Relaxed point defects in YAgS2 (R-3m)

Each is one defect in a periodic cell, named by the atoms that it adds and removes. Nearby atoms may have rearranged, and its site needn't be the most stable one. Unless it was free, the lattice is the bulk crystal's, which may come from another functional.

P in place of one S atom (Ag12PS23Y12, charge +1), relaxed in r2SCAN:
48
Lattice="-8.1292 2.3467 -7.5242 -2.0323 -8.2135 -7.5242 -10.1615 1.1734 7.5242" pbc="T T T"
Y -10.185 -5.849 -15.011
Ag -10.131 -3.704 -11.179
S -14.233 -3.525 -8.946
S -8.134 -0.019 -8.902
S -10.178 -3.672 -8.816
Y -7.901 -4.585 -7.693
Y -12.326 -4.779 -7.459
Y -16.289 -4.634 -7.512
Y -14.174 -1.188 -7.511
Y -10.174 -1.231 -7.525
S -14.427 -5.866 -6.088
S -6.09 -5.859 -6.133
S -12.183 -2.416 -6.064
S -8.107 -2.4 -6.132
S -16.254 -2.275 -6.094
S -10.181 1.132 -6.138
Ag -14.339 1.324 -3.863
Ag -13.579 -6.057 -3.804
Ag -6.072 -5.868 -3.776
Ag -8.092 -2.397 -3.795
Ag -4.03 -2.352 -3.788
Ag -16.212 -2.312 -3.769
Ag -10.222 1.227 -3.819
Ag -6.149 1.338 -3.777
Ag -12.131 -2.344 -3.713
Ag -10.644 -6.44 -3.546
S -14.161 -5.82 -1.459
S -8.132 -2.468 -1.457
S -10.165 1.198 -1.502
S -14.325 1.281 -1.505
S -5.989 1.271 -1.457
S -4.032 -2.374 -1.445
S -16.098 -2.26 -1.444
S -12.111 -2.302 -1.356
S -10.185 -5.772 -1.343
Y -7.994 -0.055 -0.35
Y -12.29 0.136 -0.144
Y -14.14 -3.519 0.049
Y -10.142 -3.535 0.023
Y -3.996 -0.008 -0.049
Y -16.234 0.061 0.051
S -6.091 -1.146 1.306
S -14.171 -1.141 1.393
S -16.284 2.378 1.429
S -12.143 -4.652 1.521
S -10.067 -0.5 1.49
P -8.976 1.457 1.722
Ag -10.133 -0.715 3.857

P in place of one S atom (Ag12PS23Y12, charge +3), relaxed in r2SCAN:
48
Lattice="-8.1292 2.3467 -7.5242 -2.0323 -8.2135 -7.5242 -10.1615 1.1734 7.5242" pbc="T T T"
Y -10.129 -5.864 -14.904
Ag -9.95 -3.587 -11.268
S -14.27 -3.435 -8.992
S -10.039 -3.542 -8.937
S -4.007 -7.004 -8.849
S -8.061 0.014 -8.842
Y -12.21 -4.609 -7.888
Y -7.806 -4.51 -7.776
Y -16.273 -4.628 -7.603
Y -10.127 -1.176 -7.502
Y -14.149 -1.143 -7.425
S -6.102 -5.795 -6.14
S -12.138 -2.523 -6.15
S -8.067 -2.397 -6.139
S -16.258 -2.335 -6.135
S -10.174 1.152 -6.107
S -13.902 -5.973 -6.026
Ag -6.108 -5.723 -3.806
Ag -12.132 -2.441 -3.802
Ag -8.005 -2.405 -3.807
Ag -16.205 -2.298 -3.798
Ag -10.226 1.099 -3.803
Ag -14.273 1.228 -3.796
Ag -14.194 -5.832 -3.654
Ag -3.994 -2.312 -3.726
Ag -6.068 1.368 -3.726
Ag -11.341 -6.424 -3.433
S -10.139 -5.913 -1.455
S -8.07 -2.429 -1.467
S -15.977 -2.19 -1.474
S -10.162 1.154 -1.494
S -12.112 -2.388 -1.448
S -4.036 -2.335 -1.378
S -14.223 1.257 -1.443
S -6.05 1.282 -1.395
Y -8.045 -0.077 -0.345
Y -12.26 -0.037 -0.238
Y -10.111 -3.638 -0.146
Y -4.038 0.019 0.032
Y -14.121 -3.499 0.113
Y -16.18 0.067 0.119
S -14.074 -1.1 1.449
S -6.202 -1.064 1.381
S -12.051 -4.616 1.456
S -10.064 -0.652 1.536
S -16.12 2.41 1.476
P -9.828 1.503 1.822
Ag -10.063 -1.068 3.883

P in place of one S atom (Ag12PS23Y12, charge +2, atomic moments summing to 0.6 μB), loosely relaxed in r2SCAN:
48
Lattice="-8.1292 2.3467 -7.5242 -2.0323 -8.2135 -7.5242 -10.1615 1.1734 7.5242" pbc="T T T"
Y -10.154 -5.858 -14.966
Ag -10.045 -3.673 -11.218
S -14.262 -3.465 -8.966
S -3.995 -6.996 -8.925
S -10.117 -3.626 -8.869
S -8.102 -0.014 -8.869
Y -12.302 -4.678 -7.676
Y -7.844 -4.54 -7.742
Y -16.258 -4.646 -7.484
Y -10.158 -1.21 -7.518
Y -14.165 -1.154 -7.442
S -14.233 -5.84 -6.12
S -6.091 -5.821 -6.137
S -12.161 -2.456 -6.088
S -8.089 -2.398 -6.146
S -16.274 -2.278 -6.107
S -10.176 1.138 -6.128
Ag -14 -5.895 -3.754
Ag -6.083 -5.767 -3.789
Ag -8.034 -2.433 -3.815
Ag -16.206 -2.297 -3.781
Ag -10.211 1.164 -3.817
Ag -14.337 1.278 -3.828
Ag -6.128 1.359 -3.756
Ag -12.132 -2.37 -3.736
Ag -4.046 -2.335 -3.744
Ag -11.035 -6.423 -3.489
S -8.093 -2.482 -1.481
S -16.025 -2.227 -1.46
S -10.172 1.181 -1.504
S -14.271 1.275 -1.469
S -10.147 -5.86 -1.385
S -4.046 -2.35 -1.399
S -12.107 -2.305 -1.378
S -6.001 1.28 -1.437
Y -8.021 -0.079 -0.435
Y -10.134 -3.601 -0.083
Y -12.274 0.096 -0.136
Y -4.012 0.01 -0.003
Y -14.117 -3.5 0.082
Y -16.203 0.06 0.077
S -6.184 -1.064 1.337
S -14.13 -1.122 1.436
S -12.097 -4.643 1.492
S -10.026 -0.618 1.515
S -16.228 2.378 1.456
P -9.173 1.353 1.772
Ag -10.035 -0.959 3.868

P in place of one S atom (Ag23PS45Y23, charge -1), relaxed in r2SCAN:
92
Lattice="-12.1938 2.3467 -7.5242 -10.1615 -10.5602 0 -12.1938 4.6934 7.5242" pbc="T T T"
Y -12.196 2.342 -7.51
S -22.356 -5.859 -6.098
S -18.292 -5.864 -6.102
S -16.27 -2.348 -6.104
S -14.24 1.183 -6.091
Ag -26.427 -5.869 -3.765
Ag -18.294 -5.879 -3.755
Ag -14.224 -5.881 -3.774
Ag -22.361 -5.839 -3.753
Ag -24.382 -2.34 -3.772
Ag -20.331 -2.343 -3.768
Ag -16.26 -2.34 -3.765
Ag -18.291 1.179 -3.768
Ag -12.192 -2.35 -3.749
Ag -14.257 1.17 -3.748
Ag -10.133 1.167 -3.748
S -12.189 -9.398 -1.42
S -26.424 -5.865 -1.424
S -22.355 -5.857 -1.415
S -18.288 -5.869 -1.415
S -14.215 -5.878 -1.433
S -10.159 -5.882 -1.426
S -28.464 -2.337 -1.431
S -24.388 -2.337 -1.43
S -20.327 -2.339 -1.426
S -16.256 -2.341 -1.427
S -12.193 -2.348 -1.412
S -8.12 -2.348 -1.428
S -26.42 1.179 -1.416
S -22.363 1.18 -1.415
S -18.298 1.17 -1.427
S -14.234 1.167 -1.411
S -10.151 1.167 -1.41
S -6.094 1.166 -1.43
S -20.346 4.697 -1.421
Y -16.264 -7.037 -0.019
Y -12.197 -7.043 -0.003
Y -8.131 -7.042 0
Y -30.481 -3.521 -0.001
Y -26.42 -3.53 -0.028
Y -22.354 -3.534 -0.002
Y -18.289 -3.526 -0.019
Y -14.221 -3.516 -0.02
Y -10.167 -3.511 -0.022
Y -6.102 -3.517 -0.005
Y -28.452 -0.001 -0.001
Y -24.388 -0.003 0.001
Y -20.32 0.002 0
Y -16.248 0.009 0.004
Y -8.14 0.008 0
Y -4.071 0.004 -0.002
Y -26.418 3.523 0.018
Y -22.359 3.519 0.02
Y -18.282 3.526 -0.025
Y -20.372 -7.066 0.079
Y -12.192 0.06 0.08
Y -14.177 3.495 0.073
S -14.222 -8.21 1.414
S -28.451 -4.69 1.411
S -16.255 -4.696 1.407
S -12.188 -4.694 1.409
S -8.131 -4.695 1.413
S -24.408 -4.641 1.418
S -20.306 -4.644 1.422
S -26.427 -1.175 1.409
S -22.356 -1.166 1.414
S -18.294 -1.173 1.413
S -14.254 -1.211 1.421
S -10.126 -1.209 1.422
S -6.091 -1.178 1.414
S -24.392 2.335 1.435
S -16.306 2.348 1.421
S -8.079 2.339 1.42
S -20.314 2.352 1.416
S -22.345 5.877 1.433
P -12.195 2.353 1.505
Ag -16.26 -4.69 3.75
Ag -24.377 -4.706 3.759
Ag -20.338 -4.703 3.763
Ag -22.356 -1.182 3.756
Ag -18.29 -1.184 3.757
Ag -14.232 -1.155 3.763
Ag -10.161 -1.147 3.764
Ag -16.242 2.341 3.762
Ag -12.199 2.337 3.813
Ag -8.143 2.343 3.76
Ag -20.308 2.353 3.756
Ag -18.288 5.865 3.753
S -20.328 -4.702 6.109
S -18.291 -1.178 6.102
S -16.251 2.342 6.108
S -12.196 2.342 6.171

P in place of one S atom (Ag23PS45Y23, atomic moments summing to 0.6 μB), relaxed in r2SCAN:
92
Lattice="-12.1938 2.3467 -7.5242 -10.1615 -10.5602 0 -12.1938 4.6934 7.5242" pbc="T T T"
Y -22.353 -8.203 -7.51
S -18.274 -5.852 -6.102
S -22.353 -5.847 -6.111
S -16.269 -2.337 -6.092
S -14.231 1.208 -6.083
Ag -16.268 -9.36 -3.763
Ag -18.315 -5.884 -3.758
Ag -26.443 -5.849 -3.786
Ag -22.352 -5.85 -3.77
Ag -14.227 -5.834 -3.769
Ag -24.363 -2.374 -3.766
Ag -20.301 -2.343 -3.768
Ag -16.264 -2.345 -3.75
Ag -18.265 1.181 -3.777
Ag -10.147 1.18 -3.76
Ag -12.168 -2.379 -3.748
Ag -14.199 1.22 -3.744
S -12.175 -9.389 -1.437
S -18.323 -5.881 -1.412
S -14.238 -5.853 -1.422
S -10.147 -5.881 -1.431
S -26.455 -5.826 -1.443
S -22.347 -5.848 -1.429
S -16.254 -2.353 -1.408
S -12.184 -2.39 -1.411
S -28.462 -2.322 -1.425
S -24.378 -2.335 -1.426
S -20.312 -2.345 -1.424
S -8.117 -2.346 -1.425
S -26.41 1.234 -1.423
S -22.339 1.193 -1.426
S -18.271 1.185 -1.431
S -14.181 1.19 -1.405
S -10.14 1.166 -1.419
S -6.094 1.177 -1.423
S -20.31 4.696 -1.414
Y -20.349 -7.057 -0.009
Y -16.265 -7.042 -0.002
Y -12.194 -7.04 -0.022
Y -8.112 -7.038 0
Y -30.476 -3.508 -0.001
Y -26.427 -3.485 -0.009
Y -22.351 -3.502 0.002
Y -18.296 -3.519 0.006
Y -14.227 -3.518 0.034
Y -10.134 -3.54 -0.001
Y -6.076 -3.516 -0.029
Y -28.443 0.025 -0.012
Y -24.378 0.022 -0.024
Y -20.307 0.007 -0.016
Y -16.235 0.014 -0.013
Y -12.149 -0.044 -0.022
Y -8.111 -0.008 0.008
Y -4.047 0.001 -0.032
Y -22.344 3.526 0.014
Y -18.28 3.525 0.017
Y -14.253 3.582 -0.048
Y -26.408 3.535 0.066
S -14.226 -8.216 1.397
S -28.445 -4.677 1.421
S -20.335 -4.709 1.421
S -16.269 -4.7 1.421
S -12.179 -4.708 1.416
S -8.094 -4.691 1.414
S -24.399 -4.649 1.402
S -22.345 -1.152 1.407
S -18.278 -1.165 1.404
S -10.122 -1.205 1.415
S -6.066 -1.176 1.402
S -26.411 -1.136 1.408
S -14.211 -1.137 1.426
S -24.365 2.342 1.44
S -20.31 2.343 1.42
S -16.223 2.346 1.415
S -8.143 2.347 1.419
S -22.348 5.881 1.424
P -12.314 2.304 1.573
Ag -24.373 -4.705 3.745
Ag -18.298 -1.18 3.746
Ag -20.313 -4.674 3.764
Ag -16.287 -4.721 3.76
Ag -22.346 -1.164 3.75
Ag -10.139 -1.152 3.756
Ag -14.169 -0.757 3.763
Ag -15.863 2.198 3.753
Ag -20.327 2.34 3.76
Ag -8.09 2.345 3.764
Ag -12.659 2.087 3.851
S -20.322 -4.689 6.108
S -18.283 -1.168 6.088
S -16.205 2.332 6.092
S -12.204 2.344 6.168
